Relaxed structures from a DFT study of the etch step (*Si)SiF3 → *SiF + SiF2(g) (SiF2 leaving; once the site has reacted with 2 HF) on Si(111), with one H on each top Si atom

They can include metastable forms and reference structures, such as a clean host or a free molecule. Learned potentials proposed many of the starting structures, and made any amorphous part.

A slab (FH19Si53), relaxed in r2SCAN+rVV10 with the first 27 atoms held:
73
Lattice="11.531 0 0 -5.7655 9.9861 0 0 0 25" pbc="T T F"
H 1.922 1.11 6
H 5.766 1.11 6
H 9.609 1.11 6
H 0 4.438 6
H 3.844 4.438 6
H 7.687 4.438 6
H -1.922 7.767 6
H 1.922 7.767 6
H 5.766 7.767 6
Si 1.922 1.11 7.496
Si 5.766 1.11 7.496
Si 9.609 1.11 7.496
Si 0 4.438 7.496
Si 3.844 4.438 7.496
Si 7.687 4.438 7.496
Si -1.922 7.767 7.496
Si 1.922 7.767 7.496
Si 5.766 7.767 7.496
Si 0 0 8.28
Si 3.844 0 8.28
Si 7.687 0 8.28
Si -1.922 3.329 8.28
Si 1.922 3.329 8.28
Si 5.766 3.329 8.28
Si -3.844 6.658 8.28
Si 0 6.658 8.28
Si 3.844 6.658 8.28
Si 1.927 3.322 10.641
Si 5.771 3.34 10.64
Si 9.605 3.317 10.628
Si -0.02 6.649 10.611
Si -3.827 6.675 10.608
Si 3.837 6.653 10.627
Si 1.923 9.975 10.627
Si 5.766 9.983 10.628
Si 3.856 0.048 10.657
Si -0.001 2.212 11.417
Si 7.683 2.206 11.415
Si -1.936 5.535 11.409
Si 1.898 5.546 11.388
Si 5.789 5.574 11.376
Si -3.827 8.891 11.398
Si 0 8.86 11.396
Si 3.846 8.867 11.415
Si 3.858 2.277 11.531
Si 1.776 5.51 13.72
Si 5.837 5.62 13.705
Si 0.041 8.737 13.733
Si -3.821 8.866 13.739
Si -0.02 2.195 13.767
Si 7.67 2.17 13.764
Si -2.003 5.503 13.758
Si 3.852 8.842 13.765
Si 3.896 2.006 13.93
H 4.557 5.061 14.148
H 2.868 4.662 14.212
Si 5.848 0.913 14.539
Si 9.598 1.074 14.527
Si -0.105 4.412 14.524
Si 7.628 4.388 14.533
Si -1.925 7.72 14.516
Si 1.96 7.679 14.53
Si 5.808 7.791 14.518
Si 1.873 1.053 14.559
F 4.065 3.218 15.005
H 5.875 0.899 16.034
H 9.6 1.082 16.023
H -0.076 4.432 16.019
H 7.64 4.417 16.027
H -1.921 7.74 16.011
H 1.922 7.704 16.024
H 5.821 7.777 16.013
H 1.836 0.997 16.052

A slab (FH19Si53), relaxed in r2SCAN+rVV10 with the first 27 atoms held:
73
Lattice="11.531 0 0 -5.7655 9.9861 0 0 0 25" pbc="T T F"
H 1.922 1.11 6
H 5.766 1.11 6
H 9.609 1.11 6
H 0 4.438 6
H 3.844 4.438 6
H 7.687 4.438 6
H -1.922 7.767 6
H 1.922 7.767 6
H 5.766 7.767 6
Si 1.922 1.11 7.496
Si 5.766 1.11 7.496
Si 9.609 1.11 7.496
Si 0 4.438 7.496
Si 3.844 4.438 7.496
Si 7.687 4.438 7.496
Si -1.922 7.767 7.496
Si 1.922 7.767 7.496
Si 5.766 7.767 7.496
Si 0 0 8.28
Si 3.844 0 8.28
Si 7.687 0 8.28
Si -1.922 3.329 8.28
Si 1.922 3.329 8.28
Si 5.766 3.329 8.28
Si -3.844 6.658 8.28
Si 0 6.658 8.28
Si 3.844 6.658 8.28
Si 1.924 3.329 10.641
Si 5.767 3.332 10.641
Si 9.608 3.316 10.628
Si -3.826 6.665 10.609
Si -0.02 6.661 10.609
Si 3.842 6.652 10.627
Si 1.923 9.978 10.627
Si 5.765 9.979 10.627
Si 3.846 0.051 10.66
Si 0.002 2.209 11.415
Si 7.686 2.208 11.415
Si -1.924 5.534 11.409
Si 1.895 5.558 11.38
Si 5.79 5.562 11.381
Si -3.832 8.879 11.397
Si -0.007 8.873 11.397
Si 3.845 8.866 11.414
Si 3.847 2.281 11.54
Si 1.804 5.551 13.708
Si 5.874 5.571 13.71
Si -3.846 8.81 13.736
Si 0.019 8.786 13.735
Si -0.005 2.182 13.764
Si 7.688 2.178 13.764
Si -1.934 5.501 13.758
Si 3.847 8.838 13.764
Si 3.855 2.002 13.944
H 2.976 4.806 14.172
H 4.671 4.882 14.183
Si 5.84 0.966 14.548
Si 9.608 1.07 14.526
Si -0.037 4.399 14.528
Si 7.702 4.394 14.53
Si -1.92 7.719 14.516
Si 1.931 7.719 14.524
Si 5.777 7.741 14.523
Si 1.857 0.991 14.551
F 3.883 3.197 15.051
H 5.877 0.933 16.042
H 1.819 0.951 16.045
H 9.609 1.079 16.022
H -0.022 4.424 16.022
H 7.696 4.42 16.024
H -1.92 7.739 16.011
H 1.903 7.727 16.018
H 5.8 7.743 16.017

A slab (FH19Si53), relaxed in r2SCAN+rVV10 with the first 27 atoms held:
73
Lattice="11.531 0 0 -5.7655 9.9861 0 0 0 25" pbc="T T F"
H 1.922 1.11 6
H 5.765 1.11 6
H 9.609 1.11 6
H 0 4.438 6
H 3.844 4.438 6
H 7.687 4.438 6
H -1.922 7.767 6
H 1.922 7.767 6
H 5.766 7.767 6
Si 1.922 1.11 7.496
Si 5.765 1.11 7.496
Si 9.609 1.11 7.496
Si 0 4.438 7.496
Si 3.844 4.438 7.496
Si 7.687 4.438 7.496
Si -1.922 7.767 7.496
Si 1.922 7.767 7.496
Si 5.766 7.767 7.496
Si 0 0 8.28
Si 3.844 0 8.28
Si 7.687 0 8.28
Si -1.922 3.329 8.28
Si 1.922 3.329 8.28
Si 5.766 3.329 8.28
Si -3.844 6.657 8.28
Si 0 6.657 8.28
Si 3.844 6.657 8.28
Si 1.928 3.32 10.641
Si 5.772 3.342 10.639
Si 9.603 3.317 10.628
Si -0.019 6.645 10.613
Si -3.827 6.679 10.607
Si 3.836 6.653 10.627
Si -5.765 9.984 10.628
Si 1.924 9.974 10.627
Si 3.859 0.046 10.656
Si -0.002 2.213 11.418
Si 7.682 2.205 11.415
Si -1.94 5.535 11.41
Si 1.899 5.542 11.393
Si 5.79 5.577 11.375
Si -3.826 8.895 11.399
Si 0.001 8.855 11.397
Si 3.846 8.867 11.415
Si 3.861 2.274 11.526
Si 1.768 5.498 13.726
Si 5.823 5.636 13.703
Si 0.047 8.721 13.733
Si -3.812 8.885 13.741
Si -0.025 2.2 13.768
Si 7.663 2.167 13.765
Si -2.027 5.504 13.758
Si 3.854 8.843 13.766
Si 3.908 2.009 13.923
H 4.518 5.123 14.131
H 2.833 4.62 14.229
Si 5.848 0.896 14.536
Si 9.594 1.076 14.528
Si -0.127 4.417 14.524
Si 7.601 4.386 14.535
Si -1.927 7.72 14.516
Si 1.969 7.667 14.533
Si 5.818 7.807 14.516
Si 1.879 1.076 14.562
F 4.124 3.23 14.977
H 5.872 0.892 16.031
H 9.596 1.082 16.023
H -0.094 4.434 16.018
H 7.62 4.415 16.028
H -1.922 7.739 16.011
H 1.928 7.7 16.026
H 5.827 7.787 16.011
H 1.842 1.014 16.055
